Relaxed structures from a DFT study of SiF4 adsorbed on bare monoclinic HfO2(-111)

They can include metastable forms and reference structures, such as a clean host or a free molecule. Learned potentials proposed many of the starting structures, and made any amorphous part.

A slab (F4Hf36O72Si), relaxed in r2SCAN+rVV10 with the first 36 atoms held:
113
Lattice="11.8704 0 0 -4.9449 11.0328 0 0 0 26" pbc="T T F"
O 7.925 3.174 5
O 2.319 6.852 5
O -3.286 10.529 5
O 10.59 0.415 5.448
O 4.985 4.093 5.448
O -0.62 7.771 5.448
O 4.385 0.5 5.553
O -1.22 4.177 5.553
O 5.045 7.855 5.553
O 8.164 0.628 5.949
Hf 9.442 2.306 5.904
O 2.559 4.306 5.949
Hf 3.837 5.984 5.904
O -3.046 7.983 5.949
Hf -1.768 9.662 5.904
O 1.771 1.988 6.135
O 8.036 5.665 6.135
O 2.431 9.343 6.135
Hf 3.791 2.556 6.16
Hf -1.815 6.234 6.16
Hf 4.451 9.911 6.16
Hf 6.25 0.095 6.445
Hf 0.579 0.316 6.425
Hf 0.645 3.773 6.445
Hf 6.844 3.994 6.425
Hf 6.91 7.45 6.445
Hf 1.239 7.671 6.425
O 5.826 2.099 6.943
O 0.221 5.776 6.943
O 6.486 9.454 6.943
O -0.571 2.208 7.154
O 5.695 5.886 7.154
O 0.089 9.564 7.154
O 8.513 3.061 7.492
O 2.908 6.738 7.492
O -2.697 10.416 7.492
O 3.744 2.922 8.123
O -1.867 6.58 8.13
O 4.396 10.259 8.136
O 6.642 0.181 8.497
O 1.036 3.866 8.497
O 7.3 7.535 8.499
O 0.229 0.268 8.739
O 6.49 3.952 8.732
O 0.888 7.626 8.727
Hf 5.496 2.026 9.046
Hf -0.122 5.699 9.03
Hf 6.143 9.389 9.028
O 4.209 0.429 9.149
O -1.393 4.11 9.176
O 4.873 7.785 9.178
Hf -0.283 2.256 9.285
Hf 5.974 5.924 9.287
Hf 0.377 9.61 9.267
Hf 8.532 3.508 9.481
Hf 2.927 7.233 9.481
Hf -2.667 10.907 9.5
O 9.66 1.669 9.579
O 4.052 5.357 9.623
O -1.561 9.032 9.589
Hf 2.774 3.75 9.74
Hf -2.831 7.454 9.732
Hf 8.361 0.102 9.769
O 1.758 1.849 10.048
O 8.042 5.51 10.046
O 2.417 9.207 10.046
O 7.238 1.927 10.268
O 1.62 5.616 10.276
O -3.988 9.275 10.28
O 4.439 2.798 10.624
O -1.09 6.562 10.637
O 5.173 10.22 10.652
O -0.227 2.787 11.289
O 6.079 6.514 11.302
O 0.414 10.158 11.264
O 8.884 3.601 11.583
O 3.26 7.286 11.589
O -2.365 10.927 11.607
O -3.18 7.344 11.83
O 8.032 0.048 11.861
O 2.457 3.718 11.856
O 6.386 3.899 12.144
Hf 7.794 5.361 12.195
Hf 1.425 1.797 12.342
Hf 1.994 5.71 12.318
Hf 2.061 9.21 12.336
Hf -3.586 9.351 12.329
Hf 7.643 2.082 12.44
O 0.251 0.097 12.602
Hf 4.482 3.252 12.597
Hf -1.119 6.931 12.601
O 0.896 7.513 12.553
Hf 5.16 10.596 12.609
Hf 4.982 7.219 12.773
O 5.715 1.549 12.852
Hf -1.18 3.462 12.914
O 0.123 5.189 12.893
Hf -0.528 10.89 12.856
O 6.407 8.772 12.951
O 9.659 1.535 13.082
O 3.888 5.398 13.206
O -1.72 8.965 13.202
O 3.275 1.685 13.307
O -2.31 5.396 13.28
O 3.937 9.04 13.291
O 0.366 2.607 13.78
O 0.981 9.997 13.763
O 6.535 6.044 13.897
F 7.971 3.263 14.061
F 5.359 3.794 14.796
Si 6.05 5.201 15.165
F 4.936 6.03 15.909
F 7.164 4.895 16.211
